Relaxed structures: Cmcm ScGe(010) on Pm-3m SrTiO3(100)

1 cell of ScGe(010) on 1 of SrTiO3(100), with [100] along [010]; the film is strained by +3.8% and −2.7% in the plane and +0.2% along its normal. The learned potential PET-MAD placed the film on the substrate, for up to three pairs of terminations. DFT then relaxed up to 6 Å on each side of the interface, with the rest of the substrate held and the rest of the film rigid, and the same atoms of each slab alone.

The interface (6 Ge, 15 O, 6 Sc, 5 Sr and 5 Ti atoms), relaxed in r2SCAN+rVV10:
37
Lattice="3.902 0 0 0 3.902 0 0 0 46.08" pbc="T T F"
O 1.948 1.948 6.951
Sr 0.004 0.002 7.159
O 3.901 1.949 8.897
Ti 1.952 1.952 8.851
O 1.95 3.9 8.896
Sr 0.002 0.001 10.905
O 1.95 1.949 10.862
O 1.951 0 12.797
O 0 1.951 12.797
Ti 1.951 1.951 12.797
Sr 0 0 14.748
O 1.951 1.951 14.748
O 1.951 0 16.699
O 0 1.951 16.699
Ti 1.951 1.951 16.699
Sr 0 0 18.65
O 1.951 1.951 18.65
O 0 1.951 20.628
Ti 1.949 1.95 20.583
O 1.951 3.902 20.622
Sr 3.899 3.9 22.429
O 1.951 1.95 22.593
Ti 1.949 1.948 24.527
O 3.901 1.947 24.632
O 1.95 3.899 24.628
Sc 3.901 3.9 25.989
Ge 1.948 1.946 27.176
Ge 1.946 3.896 28.812
Sc 3.898 1.945 29.296
Sc 1.948 3.892 31.547
Ge 3.899 1.942 32.033
Ge 3.897 3.891 33.838
Sc 1.947 1.94 34.324
Sc 3.901 3.887 36.585
Ge 1.947 1.939 37.055
Ge 1.949 3.886 38.973
Sc 3.898 1.937 39.206

The strained slab of Cmcm ScGe(010) alone (6 Ge and 6 Sc atoms), relaxed in r2SCAN+rVV10:
12
Lattice="3.902 0 0 0 3.902 0 0 0 25.6" pbc="T T F"
Sc 3.882 3.88 6.519
Ge 1.931 1.929 6.719
Ge 1.931 3.877 8.697
Sc 3.882 1.926 9.146
Sc 1.93 3.875 11.415
Ge 3.881 1.925 11.901
Ge 3.879 3.874 13.706
Sc 1.929 1.923 14.191
Sc 3.883 3.87 16.453
Ge 1.929 1.923 16.923
Ge 1.931 3.869 18.841
Sc 3.88 1.92 19.074

The interface (6 Ge, 15 O, 6 Sc, 5 Sr and 5 Ti atoms), relaxed in r2SCAN+rVV10:
37
Lattice="3.902 0 0 0 3.902 0 0 0 46.08" pbc="T T F"
O 1.989 0.035 6.803
O 0.046 1.979 6.809
Ti 1.89 1.905 6.897
Sr 3.867 3.886 8.637
O 1.97 1.957 8.737
O 1.979 0.001 10.688
Ti 1.908 1.948 10.705
O 0.022 1.952 10.688
Sr 0 0 12.627
O 1.951 1.951 12.627
O 1.951 0 14.578
O 0 1.951 14.578
Ti 1.951 1.951 14.578
Sr 0 0 16.529
O 1.951 1.951 16.529
O 1.951 0 18.48
O 0 1.951 18.48
Ti 1.951 1.951 18.48
Sr 0.001 3.9 20.371
O 1.952 1.951 20.459
Ti 1.952 1.95 22.364
O 0.001 1.951 22.409
O 1.952 3.901 22.416
Sr 0.001 0 24.089
O 1.953 1.949 24.488
Sc 1.953 1.948 26.506
Ge 0.003 3.898 27.149
Ge 0.003 1.946 28.926
Sc 1.954 3.897 29.398
Sc 0.003 1.944 31.653
Ge 1.953 3.896 32.139
Ge 1.952 1.943 33.944
Sc 0.001 3.894 34.43
Sc 1.955 1.939 36.691
Ge 0.002 3.893 37.161
Ge 0.003 1.938 39.079
Sc 1.953 3.891 39.312
